Relaxed structures from a DFT study of gaseous Pt(CO)2(NH3); name: amminedicarbonylplatinum

They can include metastable forms and fragments. An ion may have rearranged or come apart. Learned potentials proposed many of the starting structures.

The neutral form of Pt(CO)2(NH3) (2 C, 3 H, 1 N, 2 O and 1 Pt atoms, singlet), relaxed in ωB97X-D3(BJ):
9
pbc="F F F"
Pt 0.559 0.251 0.237
C 1.72 0.888 -1.116
O 2.512 1.308 -1.825
C 0.794 0.24 2.113
O 1.065 0.295 3.222
N -1.435 -0.642 -0.557
H -2.058 -0.919 0.191
H -1.243 -1.457 -1.128
H -1.915 0.037 -1.136

The cation of Pt(CO)2(NH3) (2 C, 3 H, 1 N, 2 O and 1 Pt atoms, charge +1, doublet), relaxed in ωB97X-D3(BJ):
9
pbc="F F F"
Pt 0.171 -0.113 0.562
C 1.132 1.151 -0.646
O 1.749 1.88 -1.234
C 1.324 0.108 2.09
O 2.024 0.27 2.953
N -1.39 -0.738 -0.758
H -1.976 0.039 -1.057
H -2.006 -1.414 -0.31
H -1.029 -1.183 -1.599

The anion of Pt(CO)2(NH3) (2 C, 3 H, 1 N, 2 O and 1 Pt atoms, charge -1, doublet), relaxed in ωB97X-D3(BJ):
9
pbc="F F F"
Pt 1.478 0.186 0.142
C 2.184 0.618 -1.551
O 2.619 0.88 -2.599
C 0.752 -0.251 1.829
O 0.283 -0.527 2.861
N -2.043 -0.341 -0.364
H -2.153 -0.659 0.594
H -2.04 0.674 -0.311
H -1.079 -0.579 -0.6

The neutral form of Pt(CO)(NH3) (1 C, 3 H, 1 N, 1 O and 1 Pt atoms, singlet), relaxed in ωB97X-D3(BJ):
7
pbc="F F F"
Pt -0.319 -0.302 0.521
C -1.167 -1.107 1.905
O -1.702 -1.617 2.779
N 0.672 0.638 -1.097
H 0.221 0.402 -1.976
H 1.641 0.339 -1.144
H 0.654 1.647 -0.989

The cation of Pt(CO)(NH3) (1 C, 3 H, 1 N, 1 O and 1 Pt atoms, charge +1, doublet), relaxed in ωB97X-D3(BJ):
7
pbc="F F F"
Pt -0.3 -0.299 0.504
C -1.166 -1.164 1.971
O -1.675 -1.672 2.832
N 0.654 0.653 -1.106
H 0.193 0.461 -1.994
H 1.623 0.355 -1.209
H 0.67 1.666 -0.998

The anion of Pt(CO)(NH3) (1 C, 3 H, 1 N, 1 O and 1 Pt atoms, charge -1, doublet), relaxed in ωB97X-D3(BJ):
7
pbc="F F F"
Pt -0.331 -0.32 0.529
C -1.18 -1.142 1.885
O -1.724 -1.67 2.755
N 0.668 0.647 -1.067
H 0.065 0.8 -1.88
H 1.473 0.117 -1.412
H 1.03 1.569 -0.81
